Relaxed structures: Fm-3m Au(110) on R-3c Al2O3(01-12)

6 cells of Au(110) on 3 of Al2O3(01-12), with [1-1-2] along [01-1-1]; the film is strained by +1.6% and +0.0% in the plane and −1.0% along its normal. The learned potential PET-MAD placed the film on the substrate, for up to three pairs of terminations. DFT then relaxed up to 6 Å on each side of the interface, with the rest of the substrate held and the rest of the film rigid, and the same atoms of each slab alone.

The interface (Al60Au48O90), relaxed in r2SCAN+rVV10:
198
Lattice="0 5.1145 0 -14.2472 0 0 0 0 43.2" pbc="T T F"
O -11.106 1.017 7.575
O -6.357 1.017 7.575
O -1.608 1.017 7.575
O -10.264 3.575 7.577
O -5.515 3.575 7.577
O -0.766 3.575 7.577
Al -9.633 0.123 7.984
Al -4.884 0.123 7.984
Al -0.135 0.123 7.984
Al -11.737 2.68 7.984
Al -6.988 2.68 7.984
Al -2.239 2.68 7.984
O -13.317 1.597 8.49
O -8.568 1.597 8.49
O -3.819 1.597 8.49
O -12.803 4.154 8.49
O -8.053 4.154 8.49
O -3.304 4.154 8.49
Al -11.89 0.474 9.265
Al -7.141 0.474 9.265
Al -2.392 0.474 9.265
Al -14.229 3.032 9.266
Al -9.48 3.032 9.266
Al -4.731 3.032 9.266
O -11.137 2.291 9.714
O -6.388 2.291 9.714
O -1.639 2.291 9.714
O -10.233 4.849 9.715
O -5.484 4.849 9.715
O -0.735 4.849 9.715
O -12.609 0.562 10.991
O -7.86 0.562 10.991
O -3.111 0.562 10.991
O -13.511 3.118 10.991
O -8.762 3.118 10.991
O -4.013 3.118 10.991
Al -11.872 2.348 11.377
Al -7.122 2.348 11.377
Al -2.373 2.348 11.377
Al -9.499 4.905 11.378
Al -4.75 4.905 11.378
Al -0.001 4.905 11.378
O -10.418 1.233 12.085
O -5.669 1.233 12.085
O -0.92 1.233 12.085
O -10.953 3.791 12.085
O -6.203 3.791 12.085
O -1.454 3.791 12.085
Al -11.873 0.119 12.793
Al -7.124 0.119 12.793
Al -2.374 0.119 12.793
Al -9.498 2.676 12.793
Al -4.749 2.676 12.793
Al 0 2.676 12.793
O -12.6 1.909 13.148
O -7.851 1.909 13.148
O -3.102 1.909 13.148
O -13.52 4.466 13.148
O -8.771 4.466 13.148
O -4.022 4.466 13.148
O -11.145 0.206 14.493
O -6.396 0.206 14.493
O -1.647 0.206 14.493
O -10.225 2.763 14.493
O -5.476 2.763 14.493
O -0.727 2.763 14.493
Al -11.873 1.996 14.848
Al -7.124 1.996 14.848
Al -2.374 1.996 14.848
Al -9.498 4.553 14.848
Al -4.749 4.553 14.848
Al 0 4.553 14.848
O -13.327 0.881 15.556
O -8.578 0.881 15.556
O -3.829 0.881 15.556
O -12.793 3.438 15.556
O -8.044 3.438 15.556
O -3.295 3.438 15.556
Al -9.498 2.323 16.264
Al -4.749 2.323 16.264
Al 0 2.323 16.264
Al -11.873 4.881 16.264
Al -7.124 4.881 16.264
Al -2.374 4.881 16.264
O -11.145 1.556 16.62
O -6.396 1.556 16.62
O -1.647 1.556 16.62
O -10.225 4.114 16.62
O -5.476 4.114 16.62
O -0.727 4.114 16.62
O -13.52 2.411 17.965
O -8.771 2.411 17.965
O -4.022 2.411 17.965
O -12.6 4.968 17.965
O -7.851 4.968 17.965
O -3.102 4.968 17.965
Al -11.873 1.643 18.32
Al -7.124 1.643 18.32
Al -2.374 1.643 18.32
Al -9.498 4.201 18.32
Al -4.749 4.201 18.32
Al 0 4.201 18.32
O -10.42 0.529 19.018
O -5.666 0.524 19.016
O -0.922 0.528 19.024
O -10.956 3.086 19.015
O -6.2 3.083 19.019
O -1.455 3.083 19.022
Al -14.244 1.971 19.733
Al -9.494 1.968 19.734
Al -4.754 1.963 19.728
Al -11.87 4.527 19.733
Al -7.128 4.522 19.735
Al -2.374 4.524 19.728
O -12.609 1.205 20.117
O -7.846 1.2 20.111
O -3.107 1.196 20.113
O -13.52 3.762 20.111
O -8.771 3.758 20.11
O -4.011 3.753 20.116
O -10.218 2.032 21.401
O -5.465 2.01 21.408
O -0.735 2.041 21.417
O -11.165 4.591 21.407
O -6.394 4.563 21.404
O -1.641 4.593 21.412
Al -11.858 1.29 21.829
Al -7.136 1.27 21.839
Al -2.381 1.284 21.814
Al -9.513 3.839 21.831
Al -4.752 3.824 21.821
Al -14.226 3.855 21.823
O -3.805 0.14 22.604
O -13.336 0.174 22.604
O -8.571 0.159 22.565
O -12.817 2.73 22.587
O -8.05 2.71 22.598
O -3.293 2.707 22.589
Al -2.291 4.185 23.146
Al -9.577 1.647 23.198
Al -4.836 1.606 23.167
Al -0.074 1.66 23.157
Al -11.783 4.218 23.21
Al -7.062 4.184 23.175
O -6.342 0.742 23.513
O -11.128 0.786 23.513
O -1.601 0.77 23.53
O -10.27 3.334 23.512
O -5.507 3.297 23.512
O -0.77 3.336 23.557
Au -14.058 4.339 25.631
Au -2.456 1.103 25.68
Au -11.809 2.689 25.69
Au -4.65 3.035 25.701
Au -9.405 1.123 25.779
Au -7.157 4.669 25.776
Au -14.195 1.777 26.86
Au -2.262 3.677 26.926
Au -11.804 0.165 26.973
Au -4.755 0.417 27
Au -7.064 2.134 26.966
Au -9.468 3.651 26.995
Au -2.28 1.124 28.446
Au -14.221 4.442 28.445
Au -9.476 1.077 28.547
Au -11.812 2.755 28.49
Au -4.688 2.898 28.472
Au -7.035 4.606 28.541
Au -11.865 0.218 29.88
Au -4.639 0.298 29.89
Au -14.178 1.954 29.859
Au -7.067 1.987 29.878
Au -9.425 3.661 29.886
Au -2.321 3.658 29.874
Au -9.434 1.109 31.318
Au -2.311 1.109 31.318
Au -11.809 2.814 31.318
Au -4.685 2.814 31.318
Au -14.184 4.519 31.318
Au -7.06 4.519 31.318
Au -11.81 0.253 32.709
Au -4.687 0.253 32.709
Au -14.185 1.958 32.709
Au -7.061 1.958 32.709
Au -9.435 3.663 32.709
Au -2.312 3.663 32.709
Au -9.433 1.103 34.292
Au -2.31 1.103 34.292
Au -11.808 2.807 34.292
Au -4.684 2.807 34.292
Au -14.182 4.512 34.292
Au -7.059 4.512 34.292
Au -11.805 0.249 35.521
Au -4.681 0.249 35.521
Au -14.18 1.953 35.521
Au -7.056 1.953 35.521
Au -9.431 3.658 35.521
Au -2.307 3.658 35.521

The strained slab of Fm-3m Au(110) alone (Au48), relaxed in r2SCAN+rVV10:
48
Lattice="0 5.1145 0 -14.2472 0 0 0 0 23.04" pbc="T T F"
Au -9.434 1.111 6.656
Au -2.309 1.108 6.656
Au -11.808 2.813 6.655
Au -4.684 2.812 6.656
Au -14.181 4.516 6.655
Au -7.059 4.518 6.656
Au -11.808 0.256 7.866
Au -4.685 0.255 7.865
Au -14.183 1.959 7.866
Au -7.06 1.961 7.865
Au -9.434 3.667 7.866
Au -2.31 3.665 7.866
Au -9.437 1.105 9.44
Au -2.314 1.105 9.44
Au -11.812 2.81 9.439
Au -4.689 2.81 9.44
Au -14.187 4.515 9.44
Au -7.062 4.515 9.44
Au -11.813 0.252 10.809
Au -4.69 0.252 10.809
Au -14.188 1.958 10.809
Au -7.064 1.957 10.809
Au -9.439 3.662 10.809
Au -2.315 3.662 10.809
Au -9.44 1.105 12.256
Au -2.316 1.105 12.256
Au -11.814 2.809 12.256
Au -4.691 2.809 12.256
Au -14.189 4.514 12.256
Au -7.065 4.514 12.256
Au -11.815 0.249 13.647
Au -4.692 0.249 13.647
Au -14.19 1.953 13.647
Au -7.066 1.953 13.647
Au -9.441 3.658 13.647
Au -2.317 3.658 13.647
Au -9.439 1.098 15.23
Au -2.315 1.098 15.23
Au -11.813 2.803 15.23
Au -4.69 2.803 15.23
Au -14.188 4.508 15.23
Au -7.064 4.508 15.23
Au -11.81 0.244 16.459
Au -4.687 0.244 16.459
Au -14.185 1.949 16.459
Au -7.061 1.949 16.459
Au -9.436 3.654 16.459
Au -2.312 3.654 16.459
